Relaxed surfaces of Sm4InSe2 (Cmcm)

Miller indices refer to the conventional cell with roughly a = 4.1 Å, b = 13.8 Å, c = 14.3 Å. A slab's termination, or an adsorbate's site, needn't be the most stable one. Unless it was free, the lattice is the bulk crystal's, which may come from another functional.

A (130) slab with C added as an adsorbate (1 C, 6 In, 12 Se and 24 Sm atoms), relaxed in RPBE with the first 26 atoms held:
43
Lattice="9.3798 0 0 0 14.3626 0 0 0 23.6577" pbc="T T F"
In 9.029 10.772 6.548
Se 3.743 8.003 6.927
Sm 2.84 10.772 6.904
Se 3.743 13.541 6.927
Sm 6.545 8.854 7.052
Sm 6.545 12.689 7.052
Se 7.569 0.959 7.541
Se 7.569 6.222 7.541
Sm 0.995 0.02 7.672
Sm 0.995 7.161 7.672
Sm 4.728 1.669 8.135
Sm 4.728 5.512 8.135
In 2.108 3.591 8.31
Sm 8.276 3.591 8.515
In 6.54 10.772 9.549
Sm 0.38 10.772 9.677
Sm 3.779 8.925 9.971
Sm 3.779 12.619 9.971
Se 0.965 8.019 10.326
Se 0.965 13.525 10.326
Sm 7.54 0 10.579
Sm 7.54 7.181 10.579
Se 4.736 0.838 10.832
Se 4.736 6.343 10.832
Sm 1.922 1.744 11.187
Sm 1.922 5.438 11.187
In 8.612 3.579 11.614
Sm 5.393 3.641 11.751
Sm 6.709 10.723 12.632
In 3.497 10.768 12.8
Sm 0.866 8.813 13.031
Sm 0.952 12.678 13.02
Sm 4.721 14.328 13.524
Sm 4.591 6.997 13.577
Se 7.378 8.083 13.599
Se 7.492 13.326 13.572
Sm 8.637 1.531 14.011
C 5.301 4.804 14.09
Se 2.023 0.835 14.209
Sm 7.793 5.273 14.184
Se 1.722 6.294 14.211
Sm 3.041 3.729 14.345
In 5.987 2.76 14.944

A (130) slab with C added as an adsorbate (1 C, 6 In, 12 Se and 24 Sm atoms), relaxed in RPBE with the first 26 atoms held:
43
Lattice="9.3798 0 0 0 14.3626 0 0 0 23.6577" pbc="T T F"
In 9.029 10.772 6.548
Se 3.743 8.003 6.927
Sm 2.84 10.772 6.904
Se 3.743 13.541 6.927
Sm 6.545 8.854 7.052
Sm 6.545 12.689 7.052
Se 7.569 0.959 7.541
Se 7.569 6.222 7.541
Sm 0.995 0.02 7.672
Sm 0.995 7.161 7.672
Sm 4.728 1.669 8.135
Sm 4.728 5.512 8.135
In 2.108 3.591 8.31
Sm 8.276 3.591 8.515
In 6.54 10.772 9.549
Sm 0.38 10.772 9.677
Sm 3.779 8.925 9.971
Sm 3.779 12.619 9.971
Se 0.965 8.019 10.326
Se 0.965 13.525 10.326
Sm 7.54 0 10.579
Sm 7.54 7.181 10.579
Se 4.736 0.838 10.832
Se 4.736 6.343 10.832
Sm 1.922 1.744 11.187
Sm 1.922 5.438 11.187
Sm 5.221 3.591 11.558
In 8.47 3.591 11.676
C 2.979 3.591 12.162
Sm 6.764 10.772 12.627
In 3.542 10.772 12.862
Sm 0.901 8.883 13.023
Sm 0.901 12.661 13.023
Sm 4.627 7.313 13.488
Sm 4.627 14.231 13.488
Se 7.446 8.131 13.594
Se 7.446 13.413 13.594
Sm 8.437 1.678 14.185
Sm 8.437 5.503 14.185
Se 1.868 0.755 14.271
Se 1.868 6.426 14.271
Sm 2.686 3.591 14.354
In 5.984 3.591 14.732

A (130) slab with C added as an adsorbate (1 C, 6 In, 12 Se and 24 Sm atoms), relaxed in RPBE with the first 26 atoms held:
43
Lattice="9.3798 0 0 0 14.3626 0 0 0 23.6577" pbc="T T F"
In 9.029 10.772 6.548
Se 3.743 8.003 6.927
Sm 2.84 10.772 6.904
Se 3.743 13.541 6.927
Sm 6.545 8.854 7.052
Sm 6.545 12.689 7.052
Se 7.569 0.959 7.541
Se 7.569 6.222 7.541
Sm 0.995 0.02 7.672
Sm 0.995 7.161 7.672
Sm 4.728 1.669 8.135
Sm 4.728 5.512 8.135
In 2.108 3.591 8.31
Sm 8.276 3.591 8.515
In 6.54 10.772 9.549
Sm 0.38 10.772 9.677
Sm 3.779 8.925 9.971
Sm 3.779 12.619 9.971
Se 0.965 8.019 10.326
Se 0.965 13.525 10.326
Sm 7.54 0 10.579
Sm 7.54 7.181 10.579
Se 4.736 0.838 10.832
Se 4.736 6.343 10.832
Sm 1.922 1.744 11.187
Sm 1.922 5.438 11.187
Sm 5.32 3.591 11.384
In 8.406 3.587 11.5
Sm 6.95 10.771 12.657
In 3.73 10.771 12.816
C 0.861 3.589 12.896
Sm 1.077 8.866 13.03
Sm 1.078 12.676 13.03
Sm 4.85 0.002 13.494
Sm 4.848 7.178 13.494
Se 7.63 8.088 13.594
Se 7.631 13.454 13.594
Sm 8.888 1.783 14.003
Sm 8.886 5.395 14.001
Sm 2.825 3.59 14.195
Se 2.195 0.672 14.403
In 6.224 3.585 14.405
Se 2.193 6.507 14.402

A (130) slab (6 In, 12 Se and 24 Sm atoms), relaxed in RPBE with the first 26 atoms held:
42
Lattice="9.3798 0 0 0 14.3626 0 0 0 23.6577" pbc="T T F"
In 9.029 10.772 6.548
Se 3.743 8.003 6.927
Sm 2.84 10.772 6.904
Se 3.743 13.541 6.927
Sm 6.545 8.854 7.052
Sm 6.545 12.689 7.052
Se 7.569 0.959 7.541
Se 7.569 6.222 7.541
Sm 0.995 0.02 7.672
Sm 0.995 7.161 7.672
Sm 4.728 1.669 8.135
Sm 4.728 5.512 8.135
In 2.108 3.591 8.31
Sm 8.276 3.591 8.515
In 6.54 10.772 9.549
Sm 0.38 10.772 9.677
Sm 3.779 8.925 9.971
Sm 3.779 12.619 9.971
Se 0.965 8.019 10.326
Se 0.965 13.525 10.326
Sm 7.54 0 10.579
Sm 7.54 7.181 10.579
Se 4.736 0.838 10.832
Se 4.736 6.343 10.832
Sm 1.922 1.744 11.187
Sm 1.922 5.438 11.187
Sm 5.329 3.59 11.484
In 8.555 3.593 11.611
Sm 6.812 10.771 12.641
In 3.598 10.767 12.834
Sm 0.977 8.847 13.021
Sm 0.979 12.693 13.026
Sm 4.703 7.205 13.487
Sm 4.708 14.337 13.489
Se 7.515 8.137 13.613
Se 7.515 13.406 13.612
Sm 8.537 1.678 14.111
Sm 8.542 5.5 14.112
Se 1.96 0.827 14.231
Se 1.96 6.357 14.233
Sm 2.863 3.59 14.256
In 6.052 3.59 14.613

A (130) slab with O added as an adsorbate (6 In, 1 O, 12 Se and 24 Sm atoms), relaxed in RPBE with the first 26 atoms held:
43
Lattice="9.3798 0 0 0 14.3626 0 0 0 23.6577" pbc="T T F"
In 9.029 10.772 6.548
Se 3.743 8.003 6.927
Sm 2.84 10.772 6.904
Se 3.743 13.541 6.927
Sm 6.545 8.854 7.052
Sm 6.545 12.689 7.052
Se 7.569 0.959 7.541
Se 7.569 6.222 7.541
Sm 0.995 0.02 7.672
Sm 0.995 7.161 7.672
Sm 4.728 1.669 8.135
Sm 4.728 5.512 8.135
In 2.108 3.591 8.31
Sm 8.276 3.591 8.515
In 6.54 10.772 9.549
Sm 0.38 10.772 9.677
Sm 3.779 8.925 9.971
Sm 3.779 12.619 9.971
Se 0.965 8.019 10.326
Se 0.965 13.525 10.326
Sm 7.54 0 10.579
Sm 7.54 7.181 10.579
Se 4.736 0.838 10.832
Se 4.736 6.343 10.832
Sm 1.922 1.744 11.187
Sm 1.922 5.438 11.187
Sm 5.33 3.591 11.449
In 8.535 3.593 11.606
O 9.3 10.774 12.327
Sm 7.036 10.772 12.599
In 3.719 10.772 12.84
Sm 1.003 8.892 12.978
Sm 1.005 12.654 12.979
Sm 4.72 7.29 13.463
Sm 4.722 14.255 13.463
Se 7.537 8.11 13.657
Se 7.538 13.434 13.656
Sm 8.624 1.702 14.111
Sm 8.623 5.48 14.113
Se 2.036 0.816 14.235
Se 2.035 6.368 14.235
Sm 2.926 3.592 14.268
In 6.115 3.589 14.566

A (130) slab with O added as an adsorbate (6 In, 1 O, 12 Se and 24 Sm atoms), relaxed in RPBE with the first 26 atoms held:
43
Lattice="9.3798 0 0 0 14.3626 0 0 0 23.6577" pbc="T T F"
In 9.029 10.772 6.548
Se 3.743 8.003 6.927
Sm 2.84 10.772 6.904
Se 3.743 13.541 6.927
Sm 6.545 8.854 7.052
Sm 6.545 12.689 7.052
Se 7.569 0.959 7.541
Se 7.569 6.222 7.541
Sm 0.995 0.02 7.672
Sm 0.995 7.161 7.672
Sm 4.728 1.669 8.135
Sm 4.728 5.512 8.135
In 2.108 3.591 8.31
Sm 8.276 3.591 8.515
In 6.54 10.772 9.549
Sm 0.38 10.772 9.677
Sm 3.779 8.925 9.971
Sm 3.779 12.619 9.971
Se 0.965 8.019 10.326
Se 0.965 13.525 10.326
Sm 7.54 0 10.579
Sm 7.54 7.181 10.579
Se 4.736 0.838 10.832
Se 4.736 6.343 10.832
Sm 1.922 1.744 11.187
Sm 1.922 5.438 11.187
Sm 5.369 3.59 11.421
In 8.555 3.59 11.61
Sm 6.848 10.771 12.664
In 3.622 10.773 12.849
Sm 0.959 8.893 13.006
Sm 0.958 12.651 13.006
Sm 4.774 0.019 13.503
Sm 4.776 7.158 13.503
Se 7.541 8.077 13.618
Se 7.54 13.466 13.618
Se 2.032 0.725 14.183
Se 2.033 6.456 14.182
Sm 8.664 1.844 14.31
Sm 8.665 5.337 14.31
Sm 2.547 3.59 14.451
In 5.905 3.591 14.548
O 0.408 3.59 15.158

A (130) slab with N added as an adsorbate (6 In, 1 N, 12 Se and 24 Sm atoms), relaxed in RPBE with the first 26 atoms held:
43
Lattice="9.3798 0 0 0 14.3626 0 0 0 23.6577" pbc="T T F"
In 9.029 10.772 6.548
Se 3.743 8.003 6.927
Sm 2.84 10.772 6.904
Se 3.743 13.541 6.927
Sm 6.545 8.854 7.052
Sm 6.545 12.689 7.052
Se 7.569 0.959 7.541
Se 7.569 6.222 7.541
Sm 0.995 0.02 7.672
Sm 0.995 7.161 7.672
Sm 4.728 1.669 8.135
Sm 4.728 5.512 8.135
In 2.108 3.591 8.31
Sm 8.276 3.591 8.515
In 6.54 10.772 9.549
Sm 0.38 10.772 9.677
Sm 3.779 8.925 9.971
Sm 3.779 12.619 9.971
Se 0.965 8.019 10.326
Se 0.965 13.525 10.326
Sm 7.54 0 10.579
Sm 7.54 7.181 10.579
Se 4.736 0.838 10.832
Se 4.736 6.343 10.832
Sm 1.922 1.744 11.187
Sm 1.922 5.438 11.187
Sm 5.539 3.591 11.33
In 8.681 3.59 11.592
Sm 6.646 10.772 12.647
In 3.434 10.772 12.819
Sm 0.808 8.892 13.004
Sm 0.808 12.652 13.003
Sm 4.652 0.132 13.542
Sm 4.652 7.049 13.542
Se 7.374 8.118 13.608
Se 7.374 13.426 13.608
Se 1.851 0.743 14.151
Se 1.851 6.438 14.151
Sm 8.428 1.81 14.29
Sm 8.428 5.372 14.289
In 5.438 3.59 14.474
Sm 2.108 3.591 14.705
N 9.347 3.591 15.218

A (130) slab with N added as an adsorbate (6 In, 1 N, 12 Se and 24 Sm atoms), relaxed in RPBE with the first 26 atoms held:
43
Lattice="9.3798 0 0 0 14.3626 0 0 0 23.6577" pbc="T T F"
In 9.029 10.772 6.548
Se 3.743 8.003 6.927
Sm 2.84 10.772 6.904
Se 3.743 13.541 6.927
Sm 6.545 8.854 7.052
Sm 6.545 12.689 7.052
Se 7.569 0.959 7.541
Se 7.569 6.222 7.541
Sm 0.995 0.02 7.672
Sm 0.995 7.161 7.672
Sm 4.728 1.669 8.135
Sm 4.728 5.512 8.135
In 2.108 3.591 8.31
Sm 8.276 3.591 8.515
In 6.54 10.772 9.549
Sm 0.38 10.772 9.677
Sm 3.779 8.925 9.971
Sm 3.779 12.619 9.971
Se 0.965 8.019 10.326
Se 0.965 13.525 10.326
Sm 7.54 0 10.579
Sm 7.54 7.181 10.579
Se 4.736 0.838 10.832
Se 4.736 6.343 10.832
Sm 1.922 1.744 11.187
Sm 1.922 5.438 11.187
Sm 5.329 3.591 11.445
In 8.534 3.591 11.616
N 9.307 10.772 12.238
Sm 7.102 10.772 12.614
In 3.743 10.772 12.797
Sm 0.973 8.926 12.972
Sm 0.973 12.618 12.972
Sm 4.711 7.291 13.462
Sm 4.711 14.253 13.462
Se 7.522 8.09 13.678
Se 7.522 13.454 13.678
Sm 8.63 1.705 14.129
Sm 8.63 5.476 14.129
Se 2.034 0.826 14.243
Se 2.034 6.356 14.243
Sm 2.941 3.591 14.268
In 6.126 3.591 14.553

A (130) slab (8 In, 16 Se and 32 Sm atoms, net moment 4.5 μB), relaxed in r2SCAN+rVV10:
56
Lattice="9.2319 0 0 0 14.0723 0 0 0 26.556" pbc="T T F"
In 8.92 10.554 7.879
Sm 2.827 10.554 8.023
Se 3.687 7.805 8.124
Se 3.687 13.303 8.124
Sm 6.427 8.716 8.243
Sm 6.427 12.392 8.243
Se 7.475 0.943 8.739
Se 7.475 6.093 8.739
Sm 1.006 0.007 8.893
Sm 1.006 7.029 8.893
Sm 4.699 1.63 9.398
In 2.113 3.518 9.447
Sm 4.699 5.406 9.398
Sm 8.215 3.518 9.804
In 6.525 10.554 10.813
Sm 0.463 10.554 10.866
Sm 3.77 8.712 11.047
Sm 3.77 12.396 11.047
Sm 7.421 7.06 11.64
Se 0.991 7.863 11.563
Se 0.991 13.245 11.563
Sm 7.421 14.049 11.64
Se 4.686 0.821 12.124
Se 4.686 6.215 12.124
Sm 1.926 1.74 12.242
Sm 1.926 5.296 12.242
Sm 5.436 3.518 12.644
In 8.537 3.518 12.887
In 3.572 10.554 13.669
Sm 6.672 10.554 13.912
Sm 0.951 8.776 14.314
Sm 0.951 12.332 14.314
Se 7.422 7.857 14.432
Se 7.422 13.251 14.432
Sm 4.688 0.024 14.916
Sm 4.688 7.013 14.916
Se 1.885 0.827 14.993
Se 1.885 6.209 14.993
Sm 8.338 1.676 15.509
Sm 8.338 5.36 15.509
Sm 2.414 3.518 15.69
In 5.583 3.518 15.743
Sm 3.893 10.554 16.752
In 0.763 10.554 17.109
Sm 7.409 8.666 17.158
Sm 7.409 12.442 17.158
Sm 1.871 7.044 17.663
Sm 1.871 14.065 17.663
Se 4.634 7.979 17.817
Se 4.634 13.129 17.817
Sm 5.681 1.68 18.313
Sm 5.681 5.356 18.313
Se 8.422 0.769 18.432
Se 8.422 6.267 18.432
Sm 0.05 3.518 18.533
In 3.188 3.518 18.677

A (023) slab (12 In, 24 Se and 48 Sm atoms, net moment 13.2 μB), relaxed in r2SCAN+rVV10:
84
Lattice="8.2396 0 0 2.0599 24.9277 0 0 0 27.0755" pbc="T T F"
Sm 4.12 2.985 8.222
Sm 8.238 3.002 8.242
Sm 4.042 24.63 8.17
Sm 8.319 24.63 8.17
Sm 2.061 20.509 8.386
Sm 4.12 7.247 9.006
Sm 8.238 7.241 9.006
Se 2.058 9.292 8.989
Se 6.181 9.294 8.989
Se 4.227 22.001 9.325
Se 8.134 22 9.325
In 2.068 4.816 9.635
In 6.171 4.815 9.641
Se 2.06 13.248 9.749
Se 4.12 0.654 9.802
Se 6.179 13.257 9.752
Se 8.24 0.693 9.891
Sm 4.118 11.138 10.051
Sm 8.24 11.14 10.052
In 2.06 17.758 10.132
Sm 4.108 15.302 10.213
Sm 8.251 15.302 10.213
In 6.179 17.703 10.364
Sm 2.06 23.069 11.155
Sm 6.181 23.107 11.181
Sm 4.086 19.869 11.338
Sm 8.273 19.869 11.337
Sm 2.088 1.709 11.56
Sm 6.152 1.711 11.559
Sm 2.057 8.528 11.909
Sm 6.182 8.536 11.914
Sm 4.115 5.268 11.989
Sm 8.244 5.269 11.983
Sm 2.06 12.896 12.704
Sm 6.179 12.902 12.707
Se 4.118 14.946 13.006
Se 8.241 14.947 13.006
Se 8.241 2.736 13.332
Se 4.119 2.747 13.352
In 4.109 10.457 13.425
In 8.25 10.458 13.427
Sm 2.06 16.984 13.538
Sm 6.18 16.984 13.538
In 4.109 23.509 13.649
Se 2.059 6.303 13.744
Se 6.18 6.293 13.723
In 8.251 23.51 13.65
Se 4.118 19.021 14.07
Se 8.242 19.021 14.069
Sm 2.06 21.071 14.372
Sm 6.18 21.065 14.368
Sm 2.055 3.77 15.093
Sm 6.185 3.771 15.087
Sm 4.118 0.503 15.162
Sm 8.242 0.511 15.167
Sm 4.148 7.328 15.517
Sm 8.211 7.33 15.515
Sm 4.086 14.098 15.738
Sm 8.273 14.098 15.738
Sm 2.06 10.898 15.921
Sm 6.179 10.86 15.895
In 6.18 16.264 16.711
In 2.06 16.209 16.944
Sm 4.108 18.665 16.863
Sm 8.252 18.666 16.863
Sm 4.119 22.828 17.024
Sm 8.241 22.829 17.024
Se 2.059 8.347 17.185
Se 6.179 8.386 17.274
Se 2.06 20.719 17.327
Se 6.18 20.71 17.324
In 4.129 4.225 17.435
In 8.231 4.223 17.44
Se 4.226 11.967 17.751
Se 8.133 11.966 17.75
Sm 2.062 1.799 18.07
Sm 6.179 1.792 18.07
Se 2.062 24.675 18.086
Se 6.178 24.673 18.087
Sm 2.059 13.458 18.689
Sm 2.061 6.038 18.834
Sm 6.179 6.055 18.853
Sm 4.041 9.338 18.905
Sm 8.317 9.337 18.906

A (012) slab (8 In, 16 Se and 32 Sm atoms, net moment 8.1 μB), relaxed in r2SCAN+rVV10:
56
Lattice="4.1198 0 0 0 30.8329 0 0 0 27.9189" pbc="T T F"
Se 0 4.498 7.841
Sm 0 15.979 8.844
Se 2.06 22.261 8.827
Sm 0 20.24 9.105
Se 2.06 26.254 9.112
Sm 2.06 12.625 9.152
In 2.06 30.705 9.175
Sm 2.06 5.558 9.391
Sm 0 28.31 9.381
Sm 0 2.247 9.593
Sm 0 8.867 9.593
Sm 0 24.22 9.66
In 2.06 17.928 10.068
Se 0 13.862 10.715
Se 2.06 10.359 10.866
Sm 2.06 21.889 11.824
In 0 6.166 11.928
Sm 2.06 26.326 12.087
Se 0 28.384 12.202
Sm 2.06 15.151 12.296
Sm 0 18.699 12.338
Sm 0 11.603 12.449
Sm 2.06 30.459 12.433
Se 0 1.717 12.467
Sm 2.06 3.751 12.583
Sm 2.06 8.355 12.902
In 0 23.981 13.062
Se 2.06 19.949 13.947
Se 0 16.346 13.972
In 2.06 12.314 14.857
Sm 0 27.94 15.017
Sm 0 1.711 15.336
Se 2.06 3.746 15.452
Sm 0 5.837 15.486
Sm 2.06 24.692 15.47
Sm 2.06 17.597 15.581
Sm 0 21.144 15.623
Se 2.06 7.911 15.717
Sm 0 9.97 15.832
In 2.06 30.13 15.991
Sm 0 14.407 16.095
Se 0 25.936 17.053
Se 2.06 22.434 17.204
In 0 18.368 17.851
Sm 2.06 3.216 18.326
Sm 2.06 12.075 18.259
Sm 2.06 27.429 18.326
Sm 2.06 7.986 18.538
Sm 0 30.737 18.528
In 0 5.59 18.744
Se 0 10.041 18.807
Sm 2.06 16.055 18.814
Sm 0 23.67 18.767
Se 0 14.035 19.092
Sm 2.06 20.316 19.075
Se 2.06 0.965 20.078

A (131) slab (8 In, 16 Se and 32 Sm atoms, net moment 5 μB), relaxed in r2SCAN+rVV10 with the first 17 atoms held:
56
Lattice="9.2319 0 0 2.7577 14.4012 0 0 0 27.0573" pbc="T T F"
Sm 9.23 10.908 11.492
Se 6.482 11.692 11.966
Sm 3.717 12.45 12.419
Se 10.183 13.208 12.872
Sm 7.435 13.991 13.346
Sm 6.472 6.711 13.711
In 9.129 8.565 13.727
Se 3.724 5.801 13.817
Sm 3.012 8.558 13.761
Sm 0.959 4.924 13.914
Se 7.426 4.046 14.011
In 2.021 1.283 14.102
Sm 8.137 1.29 14.068
Sm 4.678 3.137 14.117
Sm 6.472 10.258 14.483
Se 3.724 11.041 14.957
Sm 10.191 11.799 15.41
Se 9.262 7.037 7.64
Se 3.778 5.251 7.727
In 5.246 9.857 7.794
Sm 2.777 7.916 7.892
Sm 6.551 6.094 8.121
Sm 8.391 9.73 8.077
In 7.545 2.875 8.203
Sm 4.524 2.572 8.297
Sm 1.02 4.446 8.316
Sm 2.669 11.446 8.569
Se 9.177 12.381 8.785
Sm 6.422 12.944 9.482
Se 3.681 13.803 9.728
Sm 7.426 0.226 10.262
Sm 9.289 7.342 10.695
Sm 5.892 9.181 10.732
In 2.718 9.226 10.773
Sm 1.68 1.868 10.947
Sm 3.762 5.479 10.85
Se 6.519 6.421 10.887
Se 0.999 4.664 11.097
In 4.803 1.927 11.23
Sm 7.463 3.765 11.157
Se 7.407 12.564 15.855
Sm 4.644 13.329 16.408
Sm 3.749 6.047 16.615
Sm 9.493 7.926 16.676
Sm 7.436 4.258 16.78
Sm 1.934 2.513 16.945
In 6.348 7.887 16.894
Sm 5.454 0.648 16.964
Se 10.196 5.181 17.013
In 8.524 0.831 17.11
Se 4.688 3.397 17.213
Sm 3.714 9.689 17.406
Se 10.161 10.32 18.117
Sm 7.29 10.944 18.139
Sm 11.197 12.818 18.945
Se 4.677 11.892 19.017
